Relaxed surfaces of Nb2Be3Al (P63/mmc)

Miller indices refer to the conventional cell with roughly a = 4.8 Å, c = 7.7 Å. A slab's termination, or an adsorbate's site, needn't be the most stable one. Unless it was free, the lattice is the bulk crystal's, which may come from another functional.

A (0001) slab (4 Al, 12 Be and 8 Nb atoms), relaxed in RPBE with the first 12 atoms held:
24
Lattice="4.8158 0 0 -2.4079 4.1706 0 0 0 28.803" pbc="T T F"
Nb 2.408 1.39 6.251
Al 0 0 6.504
Nb 0 2.78 7.262
Be 1.311 0.757 8.562
Be 3.505 0.757 8.562
Be 2.408 2.657 8.562
Nb 0 2.78 10
Al 0 0 10.512
Nb 2.408 1.39 11.024
Be 0 1.508 12.442
Be -1.102 3.417 12.442
Be 1.102 3.417 12.442
Nb 2.408 1.39 13.853
Al 0 0 14.382
Nb 0 2.78 14.88
Be 1.313 0.758 16.283
Be 3.503 0.758 16.283
Be 2.408 2.655 16.283
Nb 0 2.78 17.789
Al 0 0 18.144
Nb 2.408 1.39 18.842
Be 0 1.413 20.013
Be -1.184 3.464 20.013
Be 1.184 3.464 20.013

A (0001) slab with H added as an adsorbate (12 Al, 36 Be, 1 H and 24 Nb atoms), relaxed in RPBE with the first 36 atoms held:
73
Lattice="0 8.3412 0 -7.2237 4.1706 0 0 0 28.803" pbc="T T F"
Nb -2.408 1.39 6.251
Nb -4.816 5.561 6.251
Nb 0 5.561 6.251
Al 0 0 6.504
Al -2.408 4.171 6.504
Al -4.816 8.341 6.504
Nb -4.816 2.78 7.262
Nb 0 2.78 7.262
Nb -2.408 6.951 7.262
Be -1.311 0.757 8.562
Be -2.408 2.657 8.562
Be -5.913 4.927 8.562
Be -3.719 4.927 8.562
Be -1.097 4.927 8.562
Be -4.816 6.828 8.562
Be 0 6.828 8.562
Be -6.127 9.098 8.562
Be -3.505 9.098 8.562
Nb -4.816 2.78 10
Nb 0 2.78 10
Nb -2.408 6.951 10
Al 0 0 10.512
Al -2.408 4.171 10.512
Al -4.816 8.341 10.512
Nb -2.408 1.39 11.024
Nb -4.816 5.561 11.024
Nb 0 5.561 11.024
Be 0 1.508 12.442
Be -5.918 3.417 12.442
Be -3.714 3.417 12.442
Be -1.102 3.417 12.442
Be -2.408 5.679 12.442
Be -6.122 7.587 12.442
Be -3.51 7.587 12.442
Be -1.306 7.587 12.442
Be -4.816 9.849 12.442
Nb -2.407 1.39 13.861
Nb -4.815 5.561 13.859
Nb 0 5.56 13.859
Al -7.223 4.17 14.377
Al -2.408 4.17 14.386
Al -4.816 8.341 14.386
Nb -4.814 2.779 14.882
Nb -0.001 2.781 14.881
Nb -2.409 6.952 14.881
Be -1.309 0.756 16.284
Be -2.4 2.649 16.298
Be -5.918 4.932 16.285
Be -3.73 4.927 16.294
Be -1.089 4.929 16.293
Be -4.813 6.82 16.293
Be -0.007 6.829 16.285
Be -6.132 9.108 16.294
Be -3.494 9.096 16.298
Nb -4.814 2.779 17.782
Nb -0.005 2.778 17.791
Nb -2.409 6.957 17.791
Al -7.213 4.164 18.13
Al -2.411 4.176 18.147
Al -4.822 8.341 18.147
Nb -4.83 5.555 18.844
Nb -0.002 5.576 18.844
Nb -2.396 1.383 18.881
Be -0.015 1.417 20.02
Be -5.972 3.448 19.995
Be -3.635 3.474 20.02
Be -1.18 3.513 20.008
Be -2.426 5.585 20.016
Be -6.05 7.65 20.016
Be -3.632 7.606 20.008
Be -1.234 7.646 20.02
Be -4.826 9.752 20.02
H -1.393 0.804 20.544

A (0001) slab with H added as an adsorbate (12 Al, 36 Be, 1 H and 24 Nb atoms), relaxed in RPBE with the first 36 atoms held:
73
Lattice="0 8.3412 0 -7.2237 4.1706 0 0 0 28.803" pbc="T T F"
Nb -2.408 1.39 6.251
Nb -4.816 5.561 6.251
Nb 0 5.561 6.251
Al 0 0 6.504
Al -2.408 4.171 6.504
Al -4.816 8.341 6.504
Nb -4.816 2.78 7.262
Nb 0 2.78 7.262
Nb -2.408 6.951 7.262
Be -1.311 0.757 8.562
Be -2.408 2.657 8.562
Be -5.913 4.927 8.562
Be -3.719 4.927 8.562
Be -1.097 4.927 8.562
Be -4.816 6.828 8.562
Be 0 6.828 8.562
Be -6.127 9.098 8.562
Be -3.505 9.098 8.562
Nb -4.816 2.78 10
Nb 0 2.78 10
Nb -2.408 6.951 10
Al 0 0 10.512
Al -2.408 4.171 10.512
Al -4.816 8.341 10.512
Nb -2.408 1.39 11.024
Nb -4.816 5.561 11.024
Nb 0 5.561 11.024
Be 0 1.508 12.442
Be -5.918 3.417 12.442
Be -3.714 3.417 12.442
Be -1.102 3.417 12.442
Be -2.408 5.679 12.442
Be -6.122 7.587 12.442
Be -3.51 7.587 12.442
Be -1.306 7.587 12.442
Be -4.816 9.849 12.442
Nb -2.408 1.391 13.863
Nb -4.815 5.56 13.863
Nb -0.001 5.56 13.863
Al 0 0 14.383
Al -2.408 4.171 14.385
Al -4.816 8.341 14.383
Nb -4.814 2.781 14.88
Nb -0.002 2.781 14.88
Nb -2.408 6.949 14.88
Be -2.408 2.633 16.274
Be -5.919 4.935 16.29
Be -3.739 4.939 16.274
Be -1.077 4.939 16.274
Be -4.825 6.829 16.29
Be -6.12 9.105 16.29
Be -3.502 9.089 16.29
Be -1.314 9.089 16.29
Be -7.214 11 16.29
Nb -4.812 2.782 17.81
Nb -0.003 2.782 17.81
Nb -2.408 6.947 17.81
Al -2.408 4.171 18.076
Al 0 0 18.155
Al -4.816 8.341 18.155
Nb -4.83 5.569 18.828
Nb -7.21 9.739 18.828
Nb -2.408 9.715 18.828
Be -0.007 1.408 20.023
Be -6.001 3.472 20.023
Be -3.615 3.474 20.021
Be -1.201 3.474 20.021
Be -2.408 5.565 20.021
Be -6.039 7.643 20.023
Be -3.599 7.631 20.023
Be -1.216 7.631 20.023
Be -4.809 9.75 20.023
H -2.408 4.171 20.835

A (0001) slab with S added as an adsorbate (12 Al, 36 Be, 24 Nb and 1 S atoms), relaxed in RPBE with the first 36 atoms held:
73
Lattice="0 8.3412 0 -7.2237 4.1706 0 0 0 28.803" pbc="T T F"
Be 0 1.415 6.274
Be -5.998 3.463 6.274
Be -3.633 3.463 6.274
Be -1.182 3.463 6.274
Be -2.408 5.586 6.274
Be -6.041 7.634 6.274
Be -3.59 7.634 6.274
Be -1.225 7.634 6.274
Be -4.816 9.756 6.274
Nb -2.408 1.39 7.445
Nb -4.816 5.561 7.445
Nb 0 5.561 7.445
Al 0 0 8.138
Al -2.408 4.171 8.138
Al -4.816 8.341 8.138
Nb -4.816 2.78 8.502
Nb 0 2.78 8.502
Nb -2.408 6.951 8.502
Be -1.306 0.754 10
Be -2.408 2.663 10
Be -5.918 4.925 10
Be -3.714 4.925 10
Be -1.102 4.925 10
Be -4.816 6.833 10
Be 0 6.833 10
Be -6.122 9.095 10
Be -3.51 9.095 10
Nb -4.816 2.78 11.418
Nb 0 2.78 11.418
Nb -2.408 6.951 11.418
Al 0 0 11.93
Al -2.408 4.171 11.93
Al -4.816 8.341 11.93
Nb -2.408 1.39 12.442
Nb -4.816 5.561 12.442
Nb 0 5.561 12.442
Be -5.918 3.417 13.86
Be -3.713 3.419 13.861
Be -1.1 3.419 13.859
Be -7.221 5.679 13.859
Be -2.407 5.678 13.86
Be -6.118 7.589 13.86
Be -3.512 7.589 13.862
Be -1.303 7.586 13.861
Be -4.815 9.846 13.862
Nb -2.401 1.394 15.281
Nb -4.812 5.562 15.293
Nb -7.221 9.735 15.293
Al -7.218 4.172 15.807
Al -2.404 4.174 15.807
Al -4.816 8.341 15.804
Nb -4.813 2.786 16.318
Nb -7.222 6.952 16.284
Nb -2.401 6.951 16.318
Be -2.412 2.671 17.746
Be -3.481 9.112 17.711
Be -1.301 9.087 17.746
Be -5.933 4.937 17.766
Be -3.734 4.942 17.758
Be -1.099 4.905 17.766
Be -4.848 6.838 17.766
Be -6.134 9.064 17.766
Be -7.218 10.978 17.758
Nb -0.074 2.738 19.086
Nb -2.413 6.976 19.066
Nb -4.796 11.105 19.066
Al -4.721 8.396 19.73
Al -2.453 4.212 19.781
Al -7.21 12.452 19.781
Nb -2.382 1.405 20.07
Nb -4.844 5.637 20.108
Nb -7.172 9.669 20.108
S -6.203 7.54 21.326

A (0001) slab with S added as an adsorbate (12 Al, 36 Be, 24 Nb and 1 S atoms), relaxed in RPBE with the first 36 atoms held:
73
Lattice="0 8.3412 0 -7.2237 4.1706 0 0 0 28.803" pbc="T T F"
Nb -2.408 1.39 6.251
Nb -4.816 5.561 6.251
Nb 0 5.561 6.251
Al 0 0 6.504
Al -2.408 4.171 6.504
Al -4.816 8.341 6.504
Nb -4.816 2.78 7.262
Nb 0 2.78 7.262
Nb -2.408 6.951 7.262
Be -1.311 0.757 8.562
Be -2.408 2.657 8.562
Be -5.913 4.927 8.562
Be -3.719 4.927 8.562
Be -1.097 4.927 8.562
Be -4.816 6.828 8.562
Be 0 6.828 8.562
Be -6.127 9.098 8.562
Be -3.505 9.098 8.562
Nb -4.816 2.78 10
Nb 0 2.78 10
Nb -2.408 6.951 10
Al 0 0 10.512
Al -2.408 4.171 10.512
Al -4.816 8.341 10.512
Nb -2.408 1.39 11.024
Nb -4.816 5.561 11.024
Nb 0 5.561 11.024
Be 0 1.508 12.442
Be -5.918 3.417 12.442
Be -3.714 3.417 12.442
Be -1.102 3.417 12.442
Be -2.408 5.679 12.442
Be -6.122 7.587 12.442
Be -3.51 7.587 12.442
Be -1.306 7.587 12.442
Be -4.816 9.849 12.442
Nb -2.408 1.391 13.856
Nb -4.817 5.562 13.862
Nb -7.222 9.727 13.859
Al -7.223 4.171 14.38
Al -2.407 4.17 14.384
Al -4.817 8.34 14.384
Nb -0.003 2.782 14.886
Nb -2.406 6.951 14.881
Nb -4.816 11.118 14.879
Be -1.315 0.778 16.278
Be -2.416 2.666 16.302
Be -5.907 4.929 16.281
Be -3.709 4.927 16.302
Be -1.105 4.927 16.308
Be -4.81 6.823 16.296
Be -6.131 9.086 16.302
Be -3.5 9.092 16.295
Be -7.221 10.977 16.284
Nb -4.812 2.788 17.768
Nb -2.415 6.946 17.757
Nb -7.204 6.955 17.823
Al -0.006 8.327 18.12
Al -2.405 4.191 18.205
Al -4.809 8.343 18.165
Nb -4.837 5.54 18.788
Nb -2.41 9.729 18.83
Nb 0 5.544 18.874
Be -0.077 1.365 19.995
Be -3.626 3.363 20
Be -1.179 7.628 20.014
Be -4.842 9.8 19.999
Be -6.057 11.739 19.992
Be -1.197 3.39 20.051
Be -2.521 5.674 20.1
Be -5.976 7.549 20.111
Be -3.484 7.741 20.079
S -4.383 6.332 21.218
